Relaxed structures: I-42d ZnSnP2(110) on Fd-3m Ge(110)

1 cell of ZnSnP2(110) on 2 of Ge(110), with [1-1-1] along [1-1-2]; the film is strained by +0.5% and +0.3% in the plane and −0.1% along its normal. The learned potential PET-MAD placed the film on the substrate, for up to three pairs of terminations. DFT then relaxed up to 6 Å on each side of the interface, with the rest of the substrate held and the rest of the film rigid, and the same atoms of each slab alone.

The interface (44 Ge, 4 H, 24 P, 12 Sn and 12 Zn atoms), relaxed in r2SCAN+rVV10:
96
Lattice="4.0008 5.658 0 -4.0008 5.658 0 0 0 60.48" pbc="T T F"
H 0.011 1.942 7.594
H -1.999 5.136 7.591
H 2.002 5.136 7.591
H 0.011 7.6 7.594
Ge 0.004 2.852 8.836
Ge -1.997 4.229 8.836
Ge 2.004 4.229 8.836
Ge 0.004 8.509 8.836
Ge 0.004 1.418 10.807
Ge -1.997 5.659 10.808
Ge 2.004 5.659 10.808
Ge 0.004 7.076 10.807
Ge 0.002 2.829 12.81
Ge -1.998 4.246 12.81
Ge 2.003 4.246 12.81
Ge 0.002 8.487 12.81
Ge 0 1.414 14.811
Ge -2 5.658 14.811
Ge 2 5.658 14.811
Ge 0 7.073 14.811
Ge 0 2.829 16.811
Ge -2 4.244 16.811
Ge 2 4.244 16.811
Ge 0 8.487 16.811
Ge 0 1.414 18.812
Ge -2 5.658 18.812
Ge 2 5.658 18.812
Ge 0 7.073 18.812
Ge 0 2.829 20.812
Ge -2 4.244 20.812
Ge 2 4.244 20.812
Ge 0 8.487 20.812
Ge 0 1.414 22.812
Ge -2 5.658 22.812
Ge 2 5.658 22.812
Ge 0 7.073 22.812
Ge 0 2.833 24.797
Ge -2.006 4.24 24.82
Ge 2.003 4.243 24.822
Ge -0.004 8.48 24.809
Ge -0.007 1.393 26.771
Ge -1.988 5.663 26.824
Ge 1.981 5.654 26.833
Ge 0 7.097 26.822
Ge 0.006 2.836 28.737
Ge -2.067 4.154 28.778
Ge 2.055 4.186 28.814
Ge -0.018 8.337 28.921
Sn -0.057 1.192 30.787
P 1.913 5.361 30.843
P -1.916 5.455 30.756
Zn 0.059 6.819 30.809
P -0.109 8.191 32.723
Sn -2.015 3.925 32.801
Zn 1.988 3.96 32.758
P 0.083 2.539 32.907
P 2.075 5.36 34.685
Zn -0.022 1.116 34.797
Sn -0.008 6.774 34.792
P -2.103 5.37 34.863
P -0.101 2.541 36.688
Sn 1.988 3.948 36.774
Zn -2.013 3.954 36.775
P 0.076 8.2 36.859
P -1.926 5.373 38.677
Sn -0.013 1.119 38.761
P 1.9 5.369 38.848
Zn -0.011 6.781 38.762
Sn -2.013 3.948 40.749
P -0.101 8.199 40.664
P 0.076 2.542 40.835
Zn 1.988 3.954 40.75
Zn -0.011 1.123 42.738
P 2.075 5.373 42.653
Sn -0.013 6.777 42.737
P -2.101 5.369 42.823
P -0.101 2.541 44.64
Sn 1.988 3.948 44.725
Zn -2.013 3.954 44.726
P 0.076 8.2 44.811
P -1.926 5.373 46.629
Sn -0.013 1.119 46.713
Zn -0.011 6.781 46.714
P 1.9 5.369 46.799
P -0.1 8.184 48.609
Sn -2.021 3.948 48.692
Zn 1.991 3.942 48.684
P 0.067 2.528 48.807
P 2.106 5.394 50.596
Sn -0.005 6.751 50.701
Zn -0.008 1.189 50.818
P -2.118 5.38 50.765
Zn -1.96 3.589 52.26
Sn 1.903 3.572 52.279
P 0.039 8.084 52.841
P -0.096 2.372 52.905

The strained slab of I-42d ZnSnP2(110) alone (24 P, 12 Sn and 12 Zn atoms), relaxed in r2SCAN+rVV10:
48
Lattice="4.0008 5.658 0 -4.0008 5.658 0 0 0 35.84" pbc="T T F"
P -1.955 5.231 6.82
P 1.893 5.17 6.753
Sn -0.105 0.707 7.399
Zn 0.035 6.376 7.428
Zn 2.005 4 8.853
P -0.117 8.181 8.896
Sn -2.01 3.903 8.954
P 0.112 2.551 9.063
P 2.067 5.341 10.855
Zn -0.009 1.093 10.981
P -2.105 5.331 11.048
Sn -0.025 6.754 10.975
P -0.104 2.523 12.865
Zn -2.017 3.936 12.951
Sn 1.984 3.93 12.95
P 0.072 8.182 13.036
Sn -0.017 1.101 14.938
P -1.929 5.355 14.854
Zn -0.015 6.763 14.939
P 1.897 5.351 15.024
P -0.104 8.181 16.841
Sn -2.016 3.93 16.926
Zn 1.984 3.936 16.927
P 0.072 2.524 17.012
P 2.071 5.355 18.83
Zn -0.015 1.105 18.915
Sn -0.017 6.759 18.914
P -2.104 5.351 19
P -0.104 2.523 20.817
Zn -2.017 3.936 20.903
Sn 1.984 3.93 20.902
P 0.072 8.182 20.987
P -1.929 5.355 22.805
Sn -0.017 1.101 22.889
Zn -0.015 6.763 22.89
P 1.897 5.351 22.976
P -0.103 8.166 24.785
Sn -2.024 3.929 24.868
Zn 1.987 3.924 24.86
P 0.064 2.51 24.984
P 2.103 5.376 26.773
P -2.121 5.362 26.941
Sn -0.009 6.733 26.878
Zn -0.011 1.17 26.995
Zn -1.963 3.57 28.437
Sn 1.9 3.554 28.456
P 0.036 8.065 29.018
P -0.099 2.354 29.082
